Relaxed structures from a DFT study of one Y atom on free-standing graphene with a six-atom hole (one ring) whose 6 rim atoms are replaced by N

They can include metastable forms and reference structures, such as a clean host or a free molecule. Learned potentials proposed many of the starting structures, and made any amorphous part.

A slab (C60N6Y, net moment 0.5 μB), relaxed in r2SCAN+rVV10:
67
Lattice="14.7285 0 0 -7.3642 12.7552 0 0 0 14" pbc="T T F"
C 3.65 0.71 0.037
C 6.147 0.707 0.037
C 8.633 0.709 0.037
C 11.147 0.731 0.036
N 2.412 1.365 0.036
C 4.901 1.404 0.037
C 7.39 1.416 0.037
C 9.874 1.408 0.036
N 12.326 1.4 0.036
N 0.031 2.776 0.036
C 2.448 2.761 0.036
C 4.92 2.825 0.035
C 7.389 2.831 0.035
C 9.858 2.826 0.035
C 12.317 2.758 0.035
C -1.144 3.475 0.036
C 1.208 3.488 0.036
C 3.67 3.513 0.036
C 6.147 3.537 0.034
C 8.621 3.54 0.034
C 11.094 3.523 0.035
C -1.194 4.919 0.037
C 1.247 4.927 0.037
C 3.692 4.945 0.036
C 11.078 4.946 0.035
C 6.156 4.965 0.034
C 8.619 4.964 0.033
C 0.025 5.649 0.038
C -2.423 5.65 0.036
C 2.471 5.655 0.037
C 4.928 5.673 0.035
C 7.386 5.682 0.033
C 9.844 5.67 0.034
C -2.434 7.084 0.037
C 0.023 7.076 0.039
C 2.481 7.087 0.037
C 4.942 7.107 0.035
C 7.389 7.108 0.034
C 9.836 7.102 0.035
C -3.672 7.811 0.036
C -1.208 7.791 0.039
C 1.255 7.793 0.039
C 3.714 7.81 0.037
C 6.169 7.84 0.034
C 8.611 7.83 0.034
C -3.692 9.242 0.037
C -1.217 9.22 0.039
C 1.258 9.217 0.039
C 3.732 9.235 0.037
C 6.22 9.283 0.035
C 8.576 9.27 0.035
C -2.444 9.931 0.039
C 0.026 9.927 0.04
C 2.494 9.931 0.038
C -4.916 9.991 0.036
C 4.953 9.998 0.036
N 7.396 9.987 0.035
C 0.027 11.341 0.039
C 2.512 11.349 0.038
N -4.952 11.389 0.037
C -2.462 11.353 0.039
N 4.966 11.358 0.036
C -3.714 12.047 0.037
C 1.269 12.049 0.039
C 3.785 12.027 0.037
C -1.218 12.051 0.039
Y -6.958 12.725 0.036

A slab (C60N6Y, net moment 0.1 μB), relaxed in r2SCAN+rVV10:
67
Lattice="14.7285 0 0 -7.3642 12.7552 0 0 0 14" pbc="T T F"
Y 14.352 0.057 0.015
C 3.607 0.729 0.018
C 6.123 0.707 0.025
C 8.61 0.705 0.027
C 11.107 0.709 0.022
N 2.426 1.397 0.015
C 4.88 1.406 0.024
C 7.365 1.414 0.031
C 9.855 1.402 0.029
N 12.345 1.366 0.021
N -0.005 2.767 0.013
C 2.439 2.758 0.015
C 4.898 2.825 0.027
C 7.366 2.829 0.037
C 9.836 2.825 0.035
C 12.308 2.766 0.022
C -1.185 3.486 0.016
C 1.172 3.473 0.011
C 3.66 3.521 0.02
C 6.134 3.538 0.035
C 8.609 3.535 0.039
C 11.084 3.514 0.03
C -1.219 4.926 0.014
C 1.223 4.915 0.008
C 3.678 4.945 0.018
C 11.064 4.944 0.028
C 6.137 4.962 0.033
C 8.6 4.964 0.039
C 0.003 5.648 0.008
C 2.45 5.648 0.01
C -2.444 5.654 0.019
C 4.911 5.668 0.024
C 7.369 5.679 0.036
C 9.826 5.672 0.033
C -2.452 7.086 0.016
C 0.006 7.074 0.006
C 2.464 7.082 0.008
C 4.921 7.101 0.019
C 7.368 7.106 0.03
C 9.815 7.105 0.028
C -3.686 7.809 0.02
C -1.228 7.792 0.009
C 1.236 7.79 0.005
C 3.7 7.811 0.011
C 6.145 7.829 0.022
C 8.586 7.835 0.027
C -3.702 9.233 0.016
C -1.229 9.216 0.009
C 1.245 9.218 0.006
C 3.722 9.243 0.009
C 6.185 9.268 0.017
C 8.536 9.28 0.02
C -2.466 9.929 0.012
C 0.003 9.925 0.009
C 2.473 9.931 0.008
C -4.924 9.998 0.017
C 4.944 9.997 0.013
N 7.362 9.977 0.017
C -2.481 11.348 0.015
C 0.001 11.339 0.015
N -4.933 11.355 0.016
C 2.49 11.351 0.014
N 4.979 11.39 0.014
C -3.755 12.024 0.016
C -1.241 12.046 0.018
C 1.245 12.049 0.018
C 3.742 12.046 0.016

A slab (C60N6Y, net moment 0.9 μB), relaxed in r2SCAN+rVV10:
67
Lattice="14.7285 0 0 -7.3642 12.7552 0 0 0 14" pbc="T T F"
C 3.604 0.725 6.999
C 6.117 0.711 6.999
C 8.607 0.712 6.999
C 11.121 0.729 7
N 2.407 1.393 6.999
C 4.874 1.408 6.998
C 7.361 1.419 6.999
C 9.848 1.409 7
N 12.309 1.4 7.001
N -0.003 2.807 7
C 2.425 2.756 6.998
C 4.889 2.827 6.997
C 7.361 2.832 6.998
C 9.833 2.828 7
C 12.295 2.758 7.001
C -1.172 3.493 7.001
C 1.167 3.494 6.999
C 3.649 3.52 6.998
C 6.125 3.542 6.997
C 8.596 3.543 6.999
C 11.071 3.523 7.001
C -1.222 4.933 7.002
C 1.218 4.933 7
C 3.668 4.947 6.998
C 11.054 4.948 7.002
C 6.129 4.964 6.998
C 8.594 4.964 7
C -2.449 5.658 7.002
C -0.003 5.656 7.002
C 2.444 5.659 6.999
C 4.902 5.672 6.998
C 7.361 5.687 6.999
C 9.82 5.671 7.001
C -2.457 7.086 7.003
C -0.002 7.083 7.002
C 2.453 7.087 7
C 4.913 7.105 6.999
C 7.362 7.104 6.999
C 9.812 7.104 7.002
C -3.694 7.809 7.002
C -1.233 7.796 7.003
C 1.229 7.797 7.001
C 3.69 7.81 7
C 6.141 7.838 6.999
C 8.584 7.835 7.001
C -3.712 9.234 7.002
C -1.241 9.224 7.002
C 1.236 9.224 7.002
C 3.709 9.235 7
C 6.173 9.268 6.999
C 8.557 9.264 7
C -2.475 9.932 7.002
C -0.002 9.931 7.002
C 2.471 9.933 7.001
C -4.941 9.975 7.001
C 4.937 9.98 7
N 7.365 10.007 6.999
C -0.002 11.347 7.001
N -4.989 11.368 7
C -2.503 11.356 7.001
C 2.499 11.356 7.001
N 4.98 11.367 7
C -3.773 12.038 7
C 3.772 12.036 7
C -1.252 12.053 7
C 1.248 12.053 7
Y 7.415 12.379 7
